Relaxed structures: I41/amd Sn(101) on C2/m TaAs2(10-1)

3 cells of Sn(101) on 2 of TaAs2(10-1), with [10-1] along [010]; the film is strained by +2.5% and −0.6% in the plane and −0.6% along its normal. The learned potential PET-MAD placed the film on the substrate, for up to three pairs of terminations. DFT then relaxed up to 6 Å on each side of the interface, with the rest of the substrate held and the rest of the film rigid, and the same atoms of each slab alone.

The interface (As32Sn30Ta16), relaxed in r2SCAN+rVV10:
78
Lattice="-6.8122 0 0 -3.4061 -8.6994 0 0 0 40.32" pbc="T T F"
As -6.813 -0.438 6.594
As -3.407 -0.438 6.594
As -6.816 -5.513 7.065
As -3.41 -5.513 7.065
Ta -8.522 -7.37 7.766
Ta -5.116 -7.37 7.766
Ta -5.113 -1.591 8.31
Ta -1.706 -1.591 8.31
As -6.811 -3.643 8.632
As -3.405 -3.643 8.632
As -6.817 -8.605 9.497
As -3.41 -8.605 9.497
As -8.517 -6.154 10.125
As -5.111 -6.154 10.125
As -5.112 -2.45 10.793
As -1.706 -2.45 10.793
Ta -6.815 -4.417 11.283
Ta -3.408 -4.417 11.283
Ta -6.812 -7.371 11.87
Ta -3.406 -7.371 11.87
As -5.109 -0.642 12.403
As -1.703 -0.642 12.403
As -8.515 -5.635 13.048
As -5.109 -5.635 13.048
As -6.812 -3.204 13.759
As -3.406 -3.204 13.759
As -6.812 -8.198 14.404
As -3.406 -8.198 14.404
Ta -5.109 -1.469 14.937
Ta -1.703 -1.469 14.937
Ta -8.514 -4.418 15.521
Ta -5.109 -4.417 15.515
As -6.814 -6.376 15.984
As -3.411 -6.374 15.975
As -6.811 -2.667 16.689
As -3.405 -2.669 16.69
As -5.109 -0.234 17.341
As -1.701 -0.239 17.349
As -8.507 -5.171 18.136
As -5.107 -5.178 18.114
Ta -3.41 -7.175 18.447
Ta -6.81 -7.183 18.462
Ta -6.811 -1.42 19.128
Ta -3.401 -1.405 19.131
As -5.109 -3.333 19.731
As -1.701 -3.323 19.76
As -8.54 -8.299 20.146
As -5.092 -8.287 20.181
Sn -3.543 -1.556 22.188
Sn -4.928 -4.373 22.271
Sn -6.692 -1.82 22.256
Sn -1.897 -4.21 22.374
Sn -8.37 -7.131 22.579
Sn -5.435 -7.253 22.705
Sn -6.898 -4.399 24.94
Sn -3.427 -7.22 24.965
Sn -3.184 -1.459 25.111
Sn -7.06 -1.445 25.296
Sn -3.942 -4.306 25.61
Sn -7.26 -7.307 25.701
Sn -4.978 -7.23 27.618
Sn -8.384 -4.331 27.618
Sn -4.978 -1.431 27.618
Sn -8.832 -7.231 28.379
Sn -5.426 -4.331 28.379
Sn -2.019 -1.431 28.379
Sn -6.547 -7.232 30.435
Sn -3.141 -4.332 30.435
Sn -6.547 -1.432 30.435
Sn -3.576 -7.229 31.143
Sn -6.982 -4.33 31.143
Sn -3.576 -1.43 31.143
Sn -8.041 -7.237 33.127
Sn -4.635 -4.337 33.127
Sn -1.228 -1.437 33.127
Sn -5.154 -7.235 33.755
Sn -1.748 -4.335 33.755
Sn -5.154 -1.435 33.755

The strained slab of I41/amd Sn(101) alone (Sn30), relaxed in r2SCAN+rVV10:
30
Lattice="-6.8122 0 0 -3.4061 -8.6994 0 0 0 25.6" pbc="T T F"
Sn -8.554 -7.318 7.276
Sn -5.151 -4.416 7.274
Sn -1.75 -1.518 7.263
Sn -5.664 -7.324 7.648
Sn -2.26 -4.425 7.65
Sn -5.671 -1.524 7.652
Sn -3.5 -7.295 9.723
Sn -6.905 -4.396 9.722
Sn -3.497 -1.495 9.717
Sn -7.262 -7.295 10.36
Sn -3.857 -4.394 10.359
Sn -7.263 -1.496 10.357
Sn -5.016 -7.288 12.424
Sn -8.422 -4.388 12.424
Sn -5.016 -1.488 12.424
Sn -8.87 -7.288 13.185
Sn -5.464 -4.388 13.185
Sn -2.058 -1.489 13.185
Sn -6.585 -7.289 15.241
Sn -3.179 -4.389 15.241
Sn -6.585 -1.49 15.241
Sn -3.614 -7.287 15.949
Sn -7.02 -4.387 15.949
Sn -3.614 -1.487 15.949
Sn -8.079 -7.294 17.933
Sn -4.673 -4.394 17.933
Sn -1.267 -1.495 17.933
Sn -5.192 -7.292 18.561
Sn -1.786 -4.393 18.561
Sn -5.192 -1.493 18.561
